Relaxed structures: CdCl2 on Cu2WS4

In the stack, the two sheets are strained by up to about 3% to share a cell.

The stack (Cd12Cl24Cu10S20W5), relaxed in r2SCAN+rVV10:
71
Lattice="7.6432 0 0 -3.8216 19.4879 0 0 0 22.757" pbc="T T F"
S -0.001 1.836 7.011
S 3.821 2.063 7.01
S 3.824 5.731 7.01
S 0 5.954 7.005
S 0.001 9.634 7.005
S 3.822 9.86 7.011
S 3.822 13.53 7.01
S -0.002 13.756 7.011
S 0.001 17.426 7.007
S 3.823 17.65 7.007
Cu 1.91 1.948 8.309
Cu 5.733 1.946 8.308
W 3.824 3.897 8.285
Cu 1.911 5.841 8.306
Cu 5.731 5.842 8.306
W -0.002 7.794 8.27
Cu -1.911 9.747 8.304
Cu 1.912 9.747 8.306
W 3.823 11.695 8.286
Cu -1.91 13.644 8.309
Cu 1.912 13.646 8.309
W -0.001 15.593 8.284
Cu -1.91 17.541 8.306
Cu 1.912 17.54 8.306
W 3.821 19.485 8.281
S 1.825 7.794 9.549
S 5.81 7.795 9.544
S 2 3.894 9.575
S 5.65 3.892 9.571
S -1.993 11.696 9.57
S 1.999 11.694 9.575
S -1.828 15.599 9.568
S 1.825 15.597 9.569
S -1.996 19.483 9.567
S 1.993 19.481 9.564
Cl 2.223 1.257 12.834
Cl 6.044 1.258 12.835
Cl 0.308 4.5 12.824
Cl 4.128 4.5 12.831
Cl 0.306 10.989 12.824
Cl 4.127 10.987 12.829
Cl -1.598 14.232 12.834
Cl 2.225 14.233 12.833
Cl 0.309 17.49 12.818
Cl 4.13 17.489 12.818
Cl 2.228 7.745 12.855
Cl 6.046 7.745 12.857
Cd 0.31 0.17 14.302
Cd 4.131 0.17 14.304
Cd 2.221 3.42 14.303
Cd 6.042 3.42 14.304
Cd 0.31 6.664 14.307
Cd 4.131 6.664 14.309
Cd -1.603 9.916 14.307
Cd 2.221 9.916 14.306
Cd 0.31 13.16 14.304
Cd 4.132 13.16 14.304
Cd -1.601 16.411 14.299
Cd 2.221 16.411 14.299
Cl 0.311 2.339 15.776
Cl 4.132 2.338 15.777
Cl 2.218 5.585 15.779
Cl 6.042 5.584 15.78
Cl 0.31 8.838 15.779
Cl 4.131 8.837 15.781
Cl -1.6 12.083 15.777
Cl 2.22 12.083 15.777
Cl 0.309 15.332 15.775
Cl 4.131 15.332 15.776
Cl -1.602 18.579 15.776
Cl 2.22 18.579 15.776
